Relaxed point defects in GeSb2Te4 (R3m)

Each is one defect in a periodic cell, named by the atoms that it adds and removes. Nearby atoms may have rearranged, and its site needn't be the most stable one. Unless it was free, the lattice is the bulk crystal's, which may come from another functional.

Mo in place of one Sb atom (Ge7MoSb13Te28, charge -1, atomic moments summing to 2 μB), relaxed in HSE06:
49
Lattice="-10.6073 3.6745 0 -2.1215 11.0235 0 0 -4.8993 -13.9827" pbc="T T T"
Te -2.135 -3.673 -12.624
Te -8.489 0.014 -12.641
Te -4.241 0.031 -12.599
Te -10.609 3.678 -12.611
Te -6.392 3.691 -12.625
Te -2.109 3.714 -12.6
Te -8.473 7.385 -12.63
Te -10.664 1.173 -9.625
Te -6.369 1.243 -9.566
Te -2.136 1.207 -9.589
Te -4.263 4.84 -9.609
Te -8.515 4.879 -9.602
Te -10.596 8.577 -9.624
Te -6.388 8.574 -9.594
Sb -2.119 6.164 -7.969
Sb -2.142 -1.222 -7.913
Sb -8.415 2.406 -7.913
Sb -10.559 6.127 -7.874
Sb -6.361 6.103 -7.925
Sb -8.508 9.77 -7.898
Sb -4.201 2.447 -7.847
Te -6.376 3.667 -5.92
Te -8.483 7.343 -5.904
Te -4.25 7.329 -5.888
Te -10.613 11.041 -5.927
Te -2.102 3.519 -5.755
Te -10.73 3.766 -5.771
Te -4.118 0.041 -5.75
Mo -2.111 1.218 -4.106
Sb -6.349 1.228 -3.932
Sb -4.209 4.84 -3.94
Sb -8.523 4.873 -3.912
Sb -6.361 8.521 -3.9
Sb -10.611 8.591 -3.939
Sb -2.181 8.6 -3.937
Te -4.047 2.318 -2.391
Te -10.768 6.036 -2.418
Te -4.239 10.024 -2.399
Te -8.452 2.447 -2.204
Te -6.339 6.096 -2.19
Te -2.115 6.14 -2.223
Te -8.474 9.787 -2.218
Ge -0.035 0.003 -0.062
Ge -6.418 3.709 -0.063
Ge -8.508 7.369 -0.076
Ge -6.383 11.038 -0.074
Ge -2.153 3.691 -0.035
Ge -4.264 7.328 -0.03
Ge -10.628 11.039 -0.018

Mo in place of one Sb atom (Ge7MoSb13Te28, charge -3, atomic moments summing to 1.7 μB), relaxed in HSE06:
49
Lattice="-10.6073 3.6745 0 -2.1215 11.0235 0 0 -4.8993 -13.9827" pbc="T T T"
Ge -2.063 -1.18 -13.961
Ge -10.623 6.129 -13.962
Te -2.101 -3.624 -12.629
Te -8.407 -0.057 -12.634
Te -4.266 0.031 -12.61
Te -6.344 3.714 -12.589
Te -2.127 3.695 -12.564
Te -8.507 7.327 -12.589
Te -10.562 3.668 -12.545
Te -2.176 1.22 -9.74
Te -4.297 5.079 -9.742
Te -6.523 8.516 -9.696
Te -10.464 1.052 -9.64
Te -6.473 1.247 -9.633
Te -8.542 4.835 -9.572
Te -10.75 8.381 -9.628
Sb -2.245 -1.251 -8.101
Sb -4.286 2.513 -8.081
Sb -8.696 9.598 -7.959
Sb -8.47 2.346 -7.919
Sb -6.357 6.048 -7.917
Sb -2.188 6.18 -7.86
Sb -10.634 6.056 -7.763
Te -4.213 0.049 -6.521
Te -6.313 3.663 -5.9
Te -8.542 7.335 -5.936
Te -4.263 7.4 -5.909
Te -10.637 10.987 -5.891
Te -0.418 0.075 -5.589
Te -2.219 3.3 -5.612
Mo -2.912 0.785 -4.216
Sb -5.735 1.163 -3.905
Sb -4.234 4.974 -3.943
Sb -10.597 8.47 -3.866
Sb -2.068 8.646 -3.899
Sb -6.139 9.211 -3.889
Sb -8.51 4.851 -3.697
Te -3.928 2.451 -2.214
Te -2.109 6.129 -2.175
Te -4.135 10.114 -2.171
Te -8.515 2.42 -2.128
Te -10.553 6.144 -2.077
Te -6.361 6.073 -2.136
Te -8.436 9.808 -2.107
Ge -6.383 3.724 -0.144
Ge -8.526 7.315 -0.138
Ge -10.529 3.665 -0.03
Ge -4.292 7.329 -0.011
Ge -6.387 11.027 -0.018

Mo in place of one Sb atom (Ge7MoSb13Te28, charge +3), relaxed in HSE06:
49
Lattice="-10.6073 3.6745 0 -2.1215 11.0235 0 0 -4.8993 -13.9827" pbc="T T T"
Ge -6.465 -1.261 -13.981
Ge -8.545 2.427 -13.976
Ge -10.677 6.092 -13.97
Te -8.536 -0.019 -12.578
Te -4.251 -0.008 -12.622
Te -10.686 3.628 -12.603
Te -6.435 3.679 -12.573
Te -2.173 3.719 -12.595
Te -8.52 7.31 -12.598
Te -4.313 7.353 -12.596
Te -10.639 1.208 -9.606
Te -6.344 1.23 -9.604
Te -2.086 1.215 -9.63
Te -4.24 4.834 -9.623
Te -8.486 4.9 -9.589
Te -10.572 8.598 -9.592
Te -6.346 8.561 -9.61
Sb -2.119 -1.247 -7.951
Sb -4.168 2.449 -7.965
Sb -2.101 6.169 -7.961
Sb -8.357 2.465 -7.936
Sb -10.577 6.123 -7.858
Sb -6.332 6.111 -7.882
Sb -8.459 9.794 -7.907
Te -6.356 3.666 -5.897
Te -8.458 7.343 -5.888
Te -4.234 7.367 -5.894
Te -10.57 11.021 -5.883
Te -4.087 0.09 -5.695
Te -2.098 3.496 -5.737
Te -10.789 3.808 -5.725
Mo -2.146 1.225 -4.112
Sb -6.353 1.21 -3.965
Sb -8.483 4.882 -3.977
Sb -4.206 4.933 -3.965
Sb -10.596 8.574 -3.984
Sb -6.343 8.576 -3.94
Sb -2.124 8.603 -3.917
Te -3.999 2.36 -2.469
Te -10.807 5.999 -2.482
Te -4.201 10.069 -2.434
Te -8.446 2.468 -2.231
Te -6.335 6.125 -2.234
Te -2.109 6.157 -2.238
Te -8.47 9.798 -2.241
Ge -2.182 3.631 -0.044
Ge -4.314 7.319 -0.004
Ge -6.423 10.991 -0.037
Ge -2.21 11.039 -0.01

Mo in place of one Sb atom (Ge7MoSb13Te28, charge +1, atomic moments summing to 1.9 μB), relaxed in HSE06:
49
Lattice="-10.6073 3.6745 0 -2.1215 11.0235 0 0 -4.8993 -13.9827" pbc="T T T"
Ge -4.293 2.411 -13.979
Ge -10.654 6.122 -13.98
Te -8.524 0.001 -12.604
Te -4.261 0 -12.585
Te -10.636 3.673 -12.593
Te -6.414 3.686 -12.588
Te -2.142 3.699 -12.581
Te -8.504 7.36 -12.608
Te -4.277 7.351 -12.589
Te -10.629 1.206 -9.651
Te -6.359 1.234 -9.588
Te -2.121 1.208 -9.628
Te -8.501 4.883 -9.62
Te -4.255 4.878 -9.649
Te -10.588 8.564 -9.633
Te -6.378 8.554 -9.62
Sb -2.098 6.183 -7.999
Sb -2.127 -1.243 -7.934
Sb -8.392 2.44 -7.927
Sb -4.19 2.459 -7.929
Sb -10.585 6.092 -7.882
Sb -6.342 6.11 -7.914
Sb -8.502 9.756 -7.904
Te -6.357 3.671 -5.918
Te -8.482 7.341 -5.907
Te -4.235 7.35 -5.903
Te -10.602 11.023 -5.922
Te -4.126 0.063 -5.782
Te -2.108 3.531 -5.764
Te -10.729 3.757 -5.769
Mo -2.113 1.229 -4.101
Sb -6.338 1.223 -3.964
Sb -10.604 8.56 -3.96
Sb -8.503 4.886 -3.925
Sb -4.216 4.875 -3.934
Sb -6.329 8.578 -3.928
Sb -2.144 8.589 -3.931
Te -4.072 2.361 -2.394
Te -10.737 6.042 -2.393
Te -4.225 9.985 -2.381
Te -8.451 2.458 -2.203
Te -6.333 6.129 -2.192
Te -2.104 6.137 -2.213
Te -8.46 9.803 -2.225
Ge -6.448 3.691 -0.031
Ge -2.17 3.672 -0.012
Ge -8.523 7.355 -0.032
Ge -6.406 11.022 -0.038
Ge -2.18 11.018 -0.018

Fe in place of one Ge atom (FeGe6Sb14Te28, atomic moments summing to 3.6 μB), loosely relaxed in r2SCAN+rVV10:
49
Lattice="-10.6073 3.6745 0 -2.1215 11.0235 0 0 -4.8993 -13.9827" pbc="T T T"
Te -2.076 -3.687 -12.681
Te -8.585 -0.054 -12.685
Te -2.119 3.78 -12.674
Te -10.623 3.706 -12.56
Te -6.377 3.673 -12.555
Te -8.487 7.362 -12.562
Te -4.263 0.027 -12.54
Te -10.637 1.234 -9.719
Te -6.408 1.198 -9.731
Te -2.144 1.213 -9.694
Te -8.51 4.884 -9.705
Te -4.257 4.899 -9.726
Te -6.389 8.547 -9.696
Te -10.651 8.561 -9.735
Sb -8.471 2.423 -7.975
Sb -4.23 2.445 -7.982
Sb -10.592 6.125 -7.959
Sb -6.356 6.111 -7.969
Sb -2.118 6.119 -7.986
Sb -8.496 9.777 -7.985
Sb -2.101 -1.221 -7.937
Te -4.235 -0.008 -5.887
Te -10.593 3.692 -5.892
Te -6.374 3.659 -5.876
Te -2.128 3.669 -5.921
Te -4.246 7.343 -5.884
Te -8.47 7.357 -5.888
Te -10.619 11.01 -5.895
Sb -6.339 1.221 -3.924
Sb -2.106 1.213 -3.923
Sb -8.47 4.91 -3.891
Sb -4.23 4.884 -3.916
Sb -10.593 8.578 -3.919
Sb -6.343 8.572 -3.909
Sb -2.111 8.584 -3.919
Te -4.216 2.444 -2.143
Te -8.478 2.463 -2.11
Te -10.579 6.065 -2.093
Te -6.324 6.138 -2.137
Te -2.089 6.125 -2.145
Te -8.447 9.779 -2.142
Te -4.115 9.876 -2.072
Fe -0.05 0.036 -0.032
Ge -6.397 3.671 -0.027
Ge -2.147 3.72 -0.02
Ge -4.261 7.35 -0.002
Ge -8.512 7.365 -0.026
Ge -10.645 11.049 -0.04
Ge -6.4 11.034 -0.026

Fe in place of one Ge atom (FeGe6Sb14Te28, charge -2, atomic moments summing to 2.5 μB), loosely relaxed in r2SCAN+rVV10:
49
Lattice="-10.6073 3.6745 0 -2.1215 11.0235 0 0 -4.8993 -13.9827" pbc="T T T"
Te -2.069 -3.688 -12.68
Te -8.542 -0.019 -12.66
Te -2.106 3.782 -12.682
Te -4.253 0.051 -12.563
Te -10.603 3.702 -12.573
Te -6.362 3.708 -12.574
Te -8.493 7.386 -12.563
Te -10.649 1.242 -9.721
Te -6.412 1.224 -9.716
Te -2.137 1.266 -9.716
Te -8.524 4.909 -9.699
Te -4.278 4.909 -9.75
Te -10.656 8.575 -9.744
Te -6.403 8.594 -9.712
Sb -2.133 -1.209 -7.992
Sb -4.244 2.466 -7.995
Sb -10.576 6.149 -7.955
Sb -6.394 6.098 -7.981
Sb -2.118 6.105 -8.01
Sb -8.497 2.362 -7.912
Sb -8.465 9.798 -7.948
Te -4.243 0.025 -5.929
Te -10.605 3.701 -5.898
Te -6.375 3.69 -5.92
Te -2.122 3.689 -5.929
Te -8.467 7.371 -5.921
Te -4.25 7.38 -5.918
Te -10.63 10.993 -5.923
Sb -4.229 4.897 -3.965
Sb -6.358 1.214 -3.936
Sb -2.096 1.214 -3.875
Sb -10.58 8.496 -3.867
Sb -6.32 8.592 -3.908
Sb -2.119 8.56 -3.928
Sb -8.512 4.902 -3.837
Te -4.233 2.454 -2.158
Te -8.477 9.761 -2.156
Te -8.476 2.449 -2.102
Te -2.071 6.085 -2.146
Te -6.322 6.155 -2.149
Te -4.099 9.879 -2.049
Te -10.578 5.762 -1.864
Fe -0.012 -0.016 -0.083
Ge -6.4 3.697 -0.01
Ge -2.149 3.706 -0.012
Ge -8.492 7.358 -0.034
Ge -4.251 7.371 -0.011
Ge -10.656 11.048 -0.032
Ge -6.373 11.078 -0.006

Fe in place of one Ge atom (FeGe6Sb14Te28, charge -1, atomic moments summing to 3 μB), loosely relaxed in r2SCAN+rVV10:
49
Lattice="-10.6073 3.6745 0 -2.1215 11.0235 0 0 -4.8993 -13.9827" pbc="T T T"
Ge -4.265 2.452 -13.981
Ge -6.388 6.166 -13.979
Te -2.074 -3.684 -12.678
Te -8.568 -0.038 -12.679
Te -2.116 3.731 -12.666
Te -4.268 0.024 -12.554
Te -10.616 3.687 -12.571
Te -6.378 3.69 -12.562
Te -8.503 7.359 -12.55
Te -10.643 1.226 -9.725
Te -6.4 1.208 -9.727
Te -2.141 1.211 -9.692
Te -8.534 4.895 -9.721
Te -4.271 4.884 -9.749
Te -10.662 8.549 -9.736
Te -6.414 8.566 -9.699
Sb -2.115 -1.222 -7.963
Sb -8.478 2.429 -7.986
Sb -4.227 2.441 -7.996
Sb -6.353 6.123 -7.988
Sb -2.119 6.105 -8.008
Sb -10.572 6.151 -7.932
Sb -8.497 9.794 -7.947
Te -4.255 -0.012 -5.917
Te -10.603 3.687 -5.891
Te -6.379 3.657 -5.897
Te -2.134 3.67 -5.925
Te -4.259 7.345 -5.904
Te -8.462 7.36 -5.91
Te -10.637 11.004 -5.916
Sb -6.351 1.22 -3.937
Sb -2.109 1.212 -3.917
Sb -8.469 4.9 -3.905
Sb -4.233 4.89 -3.927
Sb -10.579 8.566 -3.908
Sb -6.288 8.592 -3.87
Sb -2.123 8.581 -3.898
Te -4.231 2.442 -2.145
Te -8.491 2.48 -2.108
Te -10.578 6.072 -2.106
Te -6.317 6.149 -2.141
Te -2.092 6.113 -2.138
Te -8.439 9.778 -2.142
Te -4.011 9.944 -1.995
Ge -6.407 3.677 -0.007
Ge -2.158 3.695 -0.008
Ge -8.51 7.351 -0.021
Ge -10.656 11.03 -0.026
Fe -2.16 10.999 -0.028

Fe in place of one Ge atom (FeGe6Sb14Te28, charge +1, atomic moments summing to 4.3 μB), relaxed in r2SCAN+rVV10:
49
Lattice="-10.6073 3.6745 0 -2.1215 11.0235 0 0 -4.8993 -13.9827" pbc="T T T"
Te -2.061 -3.696 -12.706
Te -8.583 -0.05 -12.683
Te -2.122 3.805 -12.727
Te -10.639 3.69 -12.56
Te -8.492 7.348 -12.556
Te -4.258 0.021 -12.546
Te -6.383 3.669 -12.55
Te -10.632 1.225 -9.713
Te -6.399 1.217 -9.738
Te -2.142 1.218 -9.688
Te -8.506 4.886 -9.703
Te -4.235 4.896 -9.729
Te -6.385 8.548 -9.694
Te -10.629 8.555 -9.702
Sb -8.472 2.444 -7.999
Sb -4.235 2.455 -7.979
Sb -6.341 6.123 -7.971
Sb -2.117 6.118 -7.969
Sb -8.48 9.792 -7.987
Sb -2.091 -1.22 -7.928
Sb -10.595 6.121 -7.945
Te -4.231 0.005 -5.872
Te -10.597 3.673 -5.883
Te -6.377 3.659 -5.872
Te -2.131 3.66 -5.908
Te -4.244 7.34 -5.883
Te -8.469 7.353 -5.896
Te -10.614 11.002 -5.867
Sb -10.603 8.611 -3.953
Sb -6.332 1.237 -3.926
Sb -2.099 1.219 -3.918
Sb -8.473 4.904 -3.888
Sb -4.237 4.889 -3.917
Sb -6.361 8.573 -3.929
Sb -2.118 8.582 -3.911
Te -8.452 9.789 -2.151
Te -4.212 2.449 -2.142
Te -8.481 2.478 -2.104
Te -10.575 6.027 -2.058
Te -6.324 6.134 -2.134
Te -2.082 6.123 -2.148
Te -4.142 9.856 -2.08
Fe -0.038 0.059 -0.064
Ge -6.39 3.664 -0.022
Ge -2.156 3.711 -0.024
Ge -8.531 7.37 -0.031
Ge -4.293 7.351 -0.007
Ge -10.637 11.027 -0.03
Ge -6.41 11.017 -0.024

Fe in place of one Ge atom (FeGe6Sb14Te28, atomic moments summing to 3.7 μB), loosely relaxed in HSE06:
49
Lattice="-10.6073 3.6745 0 -2.1215 11.0235 0 0 -4.8993 -13.9827" pbc="T T T"
Fe -2.184 6.142 -13.95
Te -2.152 -3.647 -12.669
Te -8.521 -0.008 -12.667
Te -2.123 3.691 -12.651
Te -4.269 0.033 -12.571
Te -10.619 3.69 -12.589
Te -6.38 3.691 -12.581
Te -8.513 7.364 -12.589
Te -10.623 1.226 -9.654
Te -6.38 1.213 -9.67
Te -8.508 4.882 -9.652
Te -4.244 4.888 -9.672
Te -10.624 8.555 -9.661
Te -2.14 1.192 -9.635
Te -6.4 8.554 -9.63
Sb -8.459 2.435 -7.952
Sb -2.106 6.111 -7.955
Sb -8.485 9.787 -7.955
Sb -2.091 -1.233 -7.913
Sb -4.22 2.446 -7.948
Sb -10.597 6.111 -7.939
Sb -6.347 6.109 -7.944
Te -4.228 0.001 -5.873
Te -10.594 3.684 -5.888
Te -6.369 3.664 -5.879
Te -2.123 3.669 -5.917
Te -4.246 7.341 -5.89
Te -8.467 7.353 -5.881
Te -10.626 11.017 -5.892
Sb -6.325 1.221 -3.953
Sb -10.599 8.607 -3.958
Sb -6.366 8.555 -3.954
Sb -2.094 1.215 -3.936
Sb -8.472 4.899 -3.903
Sb -4.23 4.884 -3.932
Sb -2.116 8.583 -3.928
Te -4.214 2.446 -2.203
Te -8.48 2.463 -2.175
Te -10.579 6.112 -2.183
Te -6.325 6.133 -2.197
Te -2.093 6.129 -2.203
Te -8.449 9.79 -2.212
Te -4.141 9.857 -2.161
Ge -6.403 3.683 -0.022
Ge -2.164 3.719 -0.019
Ge -8.505 7.362 -0.026
Ge -4.265 7.351 -0.004
Ge -10.657 11.028 -0.037
Ge -6.416 11.051 -0.025

Fe in place of one Ge atom (FeGe6Sb14Te28, charge -1, atomic moments summing to 3.1 μB), loosely relaxed in HSE06:
49
Lattice="-10.6073 3.6745 0 -2.1215 11.0235 0 0 -4.8993 -13.9827" pbc="T T T"
Fe -2.209 6.081 -13.905
Te -8.545 -0.029 -12.677
Te -2.184 -3.643 -12.629
Te -4.293 0.019 -12.593
Te -2.139 3.618 -12.602
Te -10.638 3.66 -12.599
Te -6.398 3.691 -12.602
Te -8.539 7.351 -12.589
Te -10.637 1.198 -9.657
Te -6.389 1.208 -9.657
Te -8.527 4.891 -9.665
Te -4.275 4.876 -9.685
Te -10.657 8.549 -9.651
Te -2.139 1.179 -9.621
Te -6.411 8.57 -9.621
Sb -8.465 2.446 -7.982
Sb -4.213 2.419 -7.967
Sb -6.328 6.13 -7.955
Sb -2.118 6.094 -7.987
Sb -2.091 -1.212 -7.934
Sb -10.522 6.168 -7.886
Sb -8.47 9.806 -7.905
Te -4.239 -0.022 -5.928
Te -2.138 3.645 -5.91
Te -10.607 3.681 -5.886
Te -6.38 3.663 -5.909
Te -4.269 7.326 -5.903
Te -8.468 7.361 -5.912
Te -10.65 11.034 -5.912
Sb -6.325 1.213 -3.992
Sb -4.228 4.904 -3.981
Sb -10.588 8.611 -3.968
Sb -2.07 1.224 -3.904
Sb -8.466 4.887 -3.931
Sb -6.306 8.575 -3.904
Sb -2.115 8.616 -3.88
Te -4.227 2.441 -2.221
Te -8.437 2.451 -2.21
Te -2.106 6.128 -2.209
Te -10.57 6.158 -2.222
Te -6.332 6.151 -2.222
Te -8.442 9.79 -2.236
Te -3.868 10.024 -1.934
Ge -6.415 3.67 -0.025
Ge -2.198 3.682 -0.022
Ge -4.272 7.343 -0.023
Ge -8.519 7.353 -0.036
Ge -10.684 11 -0.027
Ge -6.424 11.068 -0.02

Fe in place of one Ge atom (FeGe6Sb14Te28, charge -2, atomic moments summing to 2.6 μB), relaxed in HSE06:
49
Lattice="-10.6073 3.6745 0 -2.1215 11.0235 0 0 -4.8993 -13.9827" pbc="T T T"
Te -8.525 0.004 -12.668
Te -2.128 3.714 -12.675
Te -2.17 -3.625 -12.639
Te -4.271 0.052 -12.589
Te -10.625 3.699 -12.601
Te -6.381 3.715 -12.598
Te -8.529 7.4 -12.592
Te -8.528 4.919 -9.654
Te -4.31 4.886 -9.684
Te -10.689 8.553 -9.669
Te -10.633 1.196 -9.65
Te -6.393 1.204 -9.63
Te -2.135 1.221 -9.639
Te -6.386 8.596 -9.622
Sb -2.087 -1.219 -7.955
Sb -4.227 2.434 -7.972
Sb -6.398 6.087 -7.952
Sb -2.131 6.066 -7.991
Sb -8.473 2.331 -7.878
Sb -10.533 6.16 -7.92
Sb -8.423 9.778 -7.894
Te -4.232 -0.012 -5.94
Te -10.601 3.688 -5.879
Te -6.379 3.681 -5.934
Te -2.133 3.664 -5.896
Te -8.481 7.367 -5.92
Te -4.268 7.361 -5.901
Te -10.64 11.009 -5.924
Sb -6.321 1.222 -3.988
Sb -4.213 4.902 -4.013
Sb -2.073 1.172 -3.862
Sb -10.58 8.573 -3.913
Sb -6.327 8.579 -3.909
Sb -2.128 8.585 -3.939
Sb -8.503 4.89 -3.849
Te -8.424 2.43 -2.225
Te -4.226 2.448 -2.232
Te -2.09 6.115 -2.223
Te -6.329 6.173 -2.214
Te -8.475 9.786 -2.245
Te -10.565 5.866 -1.99
Te -3.947 9.934 -1.971
Fe -0.06 0.035 -0.077
Ge -8.5 7.373 -0.052
Ge -6.41 3.708 -0.033
Ge -2.183 3.707 -0.017
Ge -4.263 7.363 -0.031
Ge -10.674 11.037 -0.043
Ge -6.406 11.098 -0.019

Ti in place of one Sb atom (Ge7Sb13Te28Ti, charge +1), relaxed in r2SCAN+rVV10:
49
Lattice="-10.6073 3.6745 0 -2.1215 11.0235 0 0 -4.8993 -13.9827" pbc="T T T"
Ge -4.274 2.435 -13.977
Ge -10.63 6.136 -13.981
Te -8.488 0.007 -12.587
Te -4.254 0.023 -12.558
Te -10.61 3.676 -12.566
Te -6.393 3.692 -12.558
Te -8.479 7.37 -12.578
Te -4.258 7.363 -12.557
Te -2.123 3.706 -12.549
Te -10.632 1.208 -9.685
Te -6.386 1.224 -9.651
Te -2.123 1.207 -9.721
Te -8.515 4.883 -9.681
Te -4.278 4.87 -9.712
Te -10.603 8.554 -9.701
Te -6.384 8.557 -9.679
Sb -2.135 -1.252 -7.977
Sb -4.2 2.451 -7.989
Sb -2.122 6.163 -8
Sb -8.411 2.444 -7.942
Sb -10.6 6.101 -7.949
Sb -6.356 6.102 -7.927
Sb -8.5 9.747 -7.935
Te -6.365 3.672 -5.905
Te -8.482 7.34 -5.899
Te -4.235 7.341 -5.902
Te -10.608 11.006 -5.898
Te -4.123 0.082 -5.778
Te -2.114 3.534 -5.772
Te -10.744 3.744 -5.761
Ti -2.123 1.22 -4.121
Sb -6.355 1.212 -3.93
Sb -8.495 4.882 -3.924
Sb -4.216 4.89 -3.928
Sb -10.606 8.559 -3.927
Sb -6.35 8.58 -3.918
Sb -2.135 8.576 -3.9
Te -4.043 2.338 -2.362
Te -10.759 6.009 -2.348
Te -4.232 10.014 -2.338
Te -8.453 2.439 -2.156
Te -6.345 6.131 -2.17
Te -2.117 6.136 -2.156
Te -8.478 9.793 -2.161
Ge -6.419 3.688 -0.034
Ge -2.155 3.697 -0.002
Ge -8.511 7.363 -0.04
Ge -6.378 11.032 -0.032
Ge -2.171 11.031 -0.006

Ti in place of one Sb atom (Ge7Sb13Te28Ti, charge -1, atomic moments summing to 1.5 μB), relaxed in r2SCAN+rVV10:
49
Lattice="-10.6073 3.6745 0 -2.1215 11.0235 0 0 -4.8993 -13.9827" pbc="T T T"
Te -8.483 0.009 -12.602
Te -4.237 0.013 -12.555
Te -10.597 3.676 -12.58
Te -6.378 3.689 -12.587
Te -2.114 3.7 -12.558
Te -4.247 7.349 -12.582
Te -8.472 7.378 -12.585
Te -10.639 1.197 -9.702
Te -2.139 1.208 -9.686
Te -8.513 4.882 -9.7
Te -4.274 4.868 -9.7
Te -10.615 8.558 -9.684
Te -6.395 8.571 -9.674
Te -6.385 1.231 -9.634
Sb -2.141 -1.234 -7.955
Sb -6.366 6.11 -7.955
Sb -2.123 6.156 -7.987
Sb -8.456 2.427 -7.943
Sb -4.225 2.454 -7.913
Sb -10.591 6.116 -7.928
Sb -8.509 9.783 -7.902
Te -6.371 3.67 -5.916
Te -8.487 7.341 -5.901
Te -4.244 7.333 -5.899
Te -10.619 11.037 -5.937
Te -4.171 0.024 -5.823
Te -2.103 3.581 -5.825
Te -10.685 3.728 -5.802
Ti -2.11 1.226 -4.076
Sb -6.351 1.226 -3.932
Sb -4.209 4.845 -3.925
Sb -8.517 4.894 -3.897
Sb -10.607 8.571 -3.922
Sb -6.341 8.557 -3.896
Sb -2.167 8.6 -3.916
Te -4.106 2.345 -2.311
Te -10.709 6.059 -2.312
Te -4.23 9.967 -2.303
Te -2.115 6.13 -2.152
Te -8.468 9.788 -2.158
Te -8.452 2.441 -2.147
Te -6.329 6.107 -2.138
Ge -8.501 7.361 -0.072
Ge -6.38 11.037 -0.057
Ge -0.027 -0.004 -0.038
Ge -6.411 3.704 -0.05
Ge -2.15 3.693 -0.021
Ge -4.261 7.315 -0.01
Ge -10.625 11.038 -0.01

Ti in place of one Sb atom (Ge7Sb13Te28Ti, charge -3, atomic moments summing to 1.5 μB), loosely relaxed in r2SCAN+rVV10:
49
Lattice="-10.6073 3.6745 0 -2.1215 11.0235 0 0 -4.8993 -13.9827" pbc="T T T"
Te -2.13 -3.641 -12.585
Te -4.236 0.008 -12.573
Te -10.61 3.692 -12.588
Te -6.353 3.697 -12.579
Te -2.122 3.669 -12.568
Te -8.487 7.373 -12.584
Te -8.497 0.017 -12.55
Te -6.376 1.211 -9.707
Te -2.128 1.179 -9.675
Te -8.508 4.895 -9.678
Te -6.373 8.554 -9.68
Te -10.608 1.014 -9.464
Te -4.105 4.951 -9.468
Te -10.799 8.635 -9.527
Sb -2.096 -1.247 -7.951
Sb -4.297 2.435 -7.973
Sb -8.534 2.488 -7.987
Sb -10.666 6.158 -7.956
Sb -8.54 9.778 -7.993
Sb -6.356 6.137 -7.946
Ti -2.099 6.083 -7.826
Te -2.159 3.742 -5.967
Te -4.15 7.259 -5.976
Te -10.692 10.963 -5.963
Te -4.254 -0.028 -5.88
Te -10.603 3.663 -5.9
Te -6.36 3.663 -5.909
Te -8.497 7.343 -5.901
Sb -4.267 4.881 -3.972
Sb -10.632 8.531 -3.999
Sb -2.115 1.134 -3.873
Sb -6.327 1.212 -3.942
Sb -8.47 4.878 -3.923
Sb -2.086 8.525 -3.943
Sb -6.393 8.576 -3.915
Te -8.493 2.459 -2.16
Te -2.149 6.135 -2.172
Te -8.519 9.789 -2.187
Te -4.293 2.454 -2.135
Te -10.638 6.138 -2.147
Te -6.419 6.155 -2.13
Te -4.241 9.82 -2.121
Ge -2.128 3.686 -0.052
Ge -6.38 11.054 -0.05
Ge -0.023 0.015 -0.026
Ge -6.388 3.678 -0.027
Ge -8.484 7.343 -0.03
Ge -4.259 7.345 -0.023
Ge -10.639 11.019 -0.04

Ti in place of one Sb atom (Ge7Sb13Te28Ti, atomic moments summing to 0.8 μB), relaxed in r2SCAN+rVV10:
49
Lattice="-10.6073 3.6745 0 -2.1215 11.0235 0 0 -4.8993 -13.9827" pbc="T T T"
Ge -4.268 2.419 -13.975
Te -8.494 0.01 -12.593
Te -10.607 3.676 -12.571
Te -6.385 3.694 -12.565
Te -8.479 7.371 -12.585
Te -4.252 7.357 -12.566
Te -4.254 0.01 -12.548
Te -2.12 3.702 -12.546
Te -10.636 1.207 -9.693
Te -2.141 1.206 -9.708
Te -8.512 4.897 -9.689
Te -4.272 4.872 -9.711
Te -10.609 8.554 -9.694
Te -6.389 8.565 -9.68
Te -6.377 1.224 -9.649
Sb -2.137 -1.245 -7.971
Sb -2.125 6.161 -7.997
Sb -8.415 2.433 -7.948
Sb -4.204 2.447 -7.949
Sb -10.597 6.112 -7.941
Sb -6.352 6.105 -7.944
Sb -8.506 9.761 -7.922
Te -6.365 3.671 -5.908
Te -8.489 7.342 -5.907
Te -4.242 7.339 -5.904
Te -10.612 11.025 -5.924
Te -4.154 0.05 -5.805
Te -2.117 3.571 -5.801
Te -10.713 3.728 -5.779
Ti -2.106 1.224 -4.106
Sb -6.346 1.211 -3.942
Sb -8.508 4.891 -3.904
Sb -4.21 4.872 -3.925
Sb -10.606 8.56 -3.931
Sb -6.345 8.571 -3.903
Sb -2.15 8.584 -3.901
Te -4.078 2.346 -2.341
Te -10.722 6.052 -2.319
Te -4.236 9.98 -2.324
Te -8.454 2.44 -2.155
Te -2.113 6.131 -2.15
Te -8.472 9.787 -2.159
Te -6.336 6.12 -2.147
Ge -8.504 7.367 -0.051
Ge -6.425 3.701 -0.04
Ge -2.155 3.695 -0.006
Ge -10.633 11.037 -0.001
Ge -6.38 11.029 -0.043
Ge -2.163 11.022 -0.023

Ti in place of one Sb atom (Ge7Sb13Te28Ti, charge -2, atomic moments summing to 2 μB), loosely relaxed in r2SCAN+rVV10:
49
Lattice="-10.6073 3.6745 0 -2.1215 11.0235 0 0 -4.8993 -13.9827" pbc="T T T"
Te -2.116 -3.674 -12.595
Te -8.479 0.001 -12.614
Te -4.235 0.019 -12.564
Te -10.581 3.678 -12.589
Te -6.371 3.687 -12.599
Te -2.108 3.699 -12.58
Te -8.467 7.365 -12.591
Te -10.635 1.192 -9.689
Te -2.138 1.211 -9.657
Te -8.476 4.887 -9.69
Te -4.253 4.862 -9.68
Te -10.591 8.543 -9.687
Te -6.387 8.586 -9.673
Te -6.389 1.231 -9.613
Sb -2.131 6.166 -7.991
Sb -2.17 -1.229 -7.937
Sb -8.47 2.427 -7.917
Sb -4.235 2.473 -7.874
Sb -10.6 6.116 -7.902
Sb -6.391 6.107 -7.938
Sb -8.524 9.779 -7.891
Te -6.363 3.672 -5.916
Te -8.478 7.334 -5.907
Te -4.238 7.33 -5.9
Te -10.611 11.035 -5.922
Te -4.174 0.023 -5.822
Te -2.091 3.584 -5.819
Te -10.693 3.731 -5.808
Ti -2.131 1.229 -4.042
Sb -6.34 1.228 -3.909
Sb -4.212 4.841 -3.913
Sb -8.526 4.881 -3.923
Sb -6.337 8.544 -3.909
Sb -10.586 8.574 -3.936
Sb -2.166 8.589 -3.928
Te -4.082 2.351 -2.296
Te -10.736 6.059 -2.322
Te -4.271 9.977 -2.318
Te -6.35 6.105 -2.151
Te -2.118 6.14 -2.16
Te -8.486 9.792 -2.154
Te -8.472 2.442 -2.145
Ge -0.023 -0.005 -0.066
Ge -6.411 3.694 -0.063
Ge -8.495 7.359 -0.088
Ge -6.375 11.034 -0.075
Ge -2.14 3.702 -0.031
Ge -4.257 7.317 -0.033
Ge -10.617 11.042 -0.034
